Relaxed crystal structures

V5IrBe2 (P-4m2), relaxed in r2SCAN:
{"group": "P-4m2", "cell": {"a": 4.518, "c": 4.737}, "sites": [["Ir", "1a", 0, 0, 0], ["V", "1d", 0, 0, 0.5], ["Be", "2g", 0, 0.5, 0.7474], ["V", "4k", 0.2515, 0.5, 0.2502]]}

V5IrBe2 (P-4m2), no spin, relaxed in r2SCAN:
{"group": "P-4m2", "cell": {"a": 4.516, "c": 4.736}, "sites": [["Ir", "1a", 0, 0, 0], ["V", "1d", 0, 0, 0.5], ["Be", "2g", 0, 0.5, 0.7467], ["V", "4k", 0.25, 0.5, 0.2508]]}

V5IrSi2 (Pm), relaxed in r2SCAN:
{"group": "Pm", "cell": {"a": 9.381, "b": 4.634, "c": 4.704, "beta": 90.14}, "sites": [["Ir", "1b", 0, 0.5, 0.25], ["V", "1b", 0.0005, 0.5, 0.749], ["V", "1b", 0.5013, 0.5, 0.2543], ["V", "1b", 0.5007, 0.5, 0.7605], ["V", "1a", 0.1159, 0, 0.5072], ["Ir", "1a", 0.3751, 0, 0.5063], ["V", "1a", 0.6341, 0, 0.508], ["V", "1a", 0.8762, 0, 0.504], ["V", "2c", 0.2495, 0.2525, 0.0008], ["V", "2c", 0.7501, 0.2472, 0.0045], ["Si", "1a", 0.0006, 0, 0.9969], ["Si", "1a", 0.5047, 0, 0.007], ["Si", "1b", 0.2495, 0.5, 0.5061], ["Si", "1b", 0.746, 0.5, 0.5107]]}
